Relaxed structures from a DFT study of Si(CH3)2 adsorbed on Ir(111)

They can include metastable forms and reference structures, such as a clean host or a free molecule. Learned potentials proposed many of the starting structures, and made any amorphous part.

A slab (C2H6Ir96Si), relaxed in rev-vdW-DF2 with the first 64 atoms held:
105
Lattice="10.9144 0 0 -5.4572 9.4522 0 0 0 27.5" pbc="T T F"
Ir 1.364 0.788 6
Ir 4.093 0.788 6
Ir 6.822 0.788 6
Ir 9.55 0.788 6
Ir 0 3.151 6
Ir 2.729 3.151 6
Ir 5.457 3.151 6
Ir 8.186 3.151 6
Ir -1.364 5.514 6
Ir 1.364 5.514 6
Ir 4.093 5.514 6
Ir 6.822 5.514 6
Ir -2.729 7.877 6
Ir 0 7.877 6
Ir 2.729 7.877 6
Ir 5.457 7.877 6
Ir 0 0 8.228
Ir 2.729 0 8.228
Ir 5.457 0 8.228
Ir 8.186 0 8.228
Ir -1.364 2.363 8.228
Ir 1.364 2.363 8.228
Ir 4.093 2.363 8.228
Ir 6.822 2.363 8.228
Ir -2.729 4.726 8.228
Ir 0 4.726 8.228
Ir 2.729 4.726 8.228
Ir 5.457 4.726 8.228
Ir -4.093 7.089 8.228
Ir -1.364 7.089 8.228
Ir 1.364 7.089 8.228
Ir 4.093 7.089 8.228
Ir 0 1.575 10.456
Ir 2.729 1.575 10.456
Ir 5.457 1.575 10.456
Ir 8.186 1.575 10.456
Ir -1.364 3.938 10.456
Ir 1.364 3.938 10.456
Ir 4.093 3.938 10.456
Ir 6.822 3.938 10.456
Ir -2.729 6.301 10.456
Ir 0 6.301 10.456
Ir 2.729 6.301 10.456
Ir 5.457 6.301 10.456
Ir -4.093 8.665 10.456
Ir -1.364 8.665 10.456
Ir 1.364 8.665 10.456
Ir 4.093 8.665 10.456
Ir 1.364 0.788 12.684
Ir 4.093 0.788 12.684
Ir 6.822 0.788 12.684
Ir 9.55 0.788 12.684
Ir 0 3.151 12.684
Ir 2.729 3.151 12.684
Ir 5.457 3.151 12.684
Ir 8.186 3.151 12.684
Ir -1.364 5.514 12.684
Ir 1.364 5.514 12.684
Ir 4.093 5.514 12.684
Ir 6.822 5.514 12.684
Ir -2.729 7.877 12.684
Ir 0 7.877 12.684
Ir 2.729 7.877 12.684
Ir 5.457 7.877 12.684
Ir 5.459 -0.001 14.912
Ir 8.187 0.001 14.901
Ir -1.366 2.367 14.903
Ir 1.369 2.361 14.9
Ir 4.102 2.362 14.899
Ir 6.831 2.362 14.894
Ir -0.004 4.725 14.903
Ir 2.737 4.724 14.904
Ir 5.472 4.721 14.904
Ir 8.179 4.73 14.923
Ir -4.082 7.079 14.904
Ir -1.359 7.081 14.894
Ir 1.364 7.088 14.901
Ir 4.103 7.083 14.907
Ir -5.451 9.446 14.904
Ir -2.723 9.444 14.899
Ir 0.013 1.563 17.082
Ir 2.742 1.567 17.08
Ir 5.468 1.574 17.086
Ir 8.197 1.561 17.079
Ir -1.321 3.913 17.086
Ir 1.381 3.933 17.082
Ir 4.095 3.925 17.084
Ir 0.018 6.299 17.079
Ir 2.732 6.296 17.083
Ir 5.44 6.311 17.075
Ir -4.08 8.669 17.084
Ir -1.358 8.656 17.086
Ir 1.373 8.659 17.083
Ir 4.099 8.664 17.083
Ir 6.814 3.914 17.177
Ir -2.711 6.32 17.178
Si 7.539 5.098 19.13
H -1.236 3.851 19.722
H 5.413 6.324 19.774
C -2.066 4.341 20.257
C 6.254 5.84 20.295
H 8.373 3.588 20.908
H 5.846 5.044 20.94
H -1.637 5.134 20.892
H 6.739 6.595 20.936

A slab (C2H6Ir96Si), relaxed in rev-vdW-DF2 with the first 64 atoms held:
105
Lattice="10.9144 0 0 -5.4572 9.4522 0 0 0 27.5" pbc="T T F"
Ir 1.364 0.788 6
Ir 4.093 0.788 6
Ir 6.822 0.788 6
Ir 9.55 0.788 6
Ir 0 3.151 6
Ir 2.729 3.151 6
Ir 5.457 3.151 6
Ir 8.186 3.151 6
Ir -1.364 5.514 6
Ir 1.364 5.514 6
Ir 4.093 5.514 6
Ir 6.822 5.514 6
Ir -2.729 7.877 6
Ir 0 7.877 6
Ir 2.729 7.877 6
Ir 5.457 7.877 6
Ir 0 0 8.228
Ir 2.729 0 8.228
Ir 5.457 0 8.228
Ir 8.186 0 8.228
Ir -1.364 2.363 8.228
Ir 1.364 2.363 8.228
Ir 4.093 2.363 8.228
Ir 6.822 2.363 8.228
Ir -2.729 4.726 8.228
Ir 0 4.726 8.228
Ir 2.729 4.726 8.228
Ir 5.457 4.726 8.228
Ir -4.093 7.089 8.228
Ir -1.364 7.089 8.228
Ir 1.364 7.089 8.228
Ir 4.093 7.089 8.228
Ir 0 1.575 10.456
Ir 2.729 1.575 10.456
Ir 5.457 1.575 10.456
Ir 8.186 1.575 10.456
Ir -1.364 3.938 10.456
Ir 1.364 3.938 10.456
Ir 4.093 3.938 10.456
Ir 6.822 3.938 10.456
Ir -2.729 6.301 10.456
Ir 0 6.301 10.456
Ir 2.729 6.301 10.456
Ir 5.457 6.301 10.456
Ir -4.093 8.665 10.456
Ir -1.364 8.665 10.456
Ir 1.364 8.665 10.456
Ir 4.093 8.665 10.456
Ir 1.364 0.788 12.684
Ir 4.093 0.788 12.684
Ir 6.822 0.788 12.684
Ir 9.55 0.788 12.684
Ir 0 3.151 12.684
Ir 2.729 3.151 12.684
Ir 5.457 3.151 12.684
Ir 8.186 3.151 12.684
Ir -1.364 5.514 12.684
Ir 1.364 5.514 12.684
Ir 4.093 5.514 12.684
Ir 6.822 5.514 12.684
Ir -2.729 7.877 12.684
Ir 0 7.877 12.684
Ir 2.729 7.877 12.684
Ir 5.457 7.877 12.684
Ir 0.01 0.003 14.901
Ir 2.737 0 14.913
Ir -1.351 2.368 14.905
Ir 1.368 2.363 14.89
Ir 4.094 2.362 14.898
Ir 6.827 2.36 14.897
Ir -2.715 4.726 14.905
Ir 0.017 4.731 14.923
Ir 2.723 4.72 14.904
Ir 5.458 4.723 14.905
Ir -4.085 7.09 14.903
Ir -1.364 7.085 14.893
Ir 1.363 7.075 14.907
Ir 4.09 7.082 14.903
Ir 0.004 9.444 14.899
Ir 2.731 9.445 14.903
Ir 0.016 1.564 17.078
Ir 2.742 1.573 17.084
Ir 5.471 1.568 17.08
Ir 8.197 1.563 17.083
Ir -1.383 3.916 17.084
Ir 4.116 3.926 17.087
Ir 6.831 3.929 17.08
Ir -2.721 6.301 17.08
Ir 2.77 6.309 17.075
Ir 5.476 6.296 17.082
Ir -4.08 8.66 17.084
Ir -1.344 8.656 17.083
Ir 1.378 8.67 17.084
Ir 4.112 8.662 17.083
Ir 1.4 3.909 17.183
Ir 0.002 6.322 17.183
Si 0.686 5.104 19.13
H -1.459 3.876 19.738
H 2.818 6.33 19.761
C -0.618 4.351 20.269
C 1.976 5.853 20.286
H -0.141 3.586 20.905
H -1.028 5.141 20.919
H 2.382 5.06 20.936
H 1.493 6.614 20.921
